Relaxed crystal structures

Pr3Sb2Te (Immm), relaxed in r2SCAN+rVV10:
{"group": "Immm", "cell": {"a": 4.533, "b": 6.406, "c": 13.612}, "sites": [["Pr", "2a", 0, 0, 0], ["Pr", "4i", 0, 0, 0.3281], ["Sb", "4j", 0.5, 0, 0.1654], ["Te", "2d", 0.5, 0, 0.5]]}

La3Sb2Te (Immm), relaxed in PBEsol:
{"group": "Immm", "cell": {"a": 4.553, "b": 6.428, "c": 13.644}, "sites": [["La", "2a", 0, 0, 0], ["La", "4i", 0, 0, 0.3298], ["Sb", "4j", 0.5, 0, 0.1656], ["Te", "2d", 0.5, 0, 0.5]]}
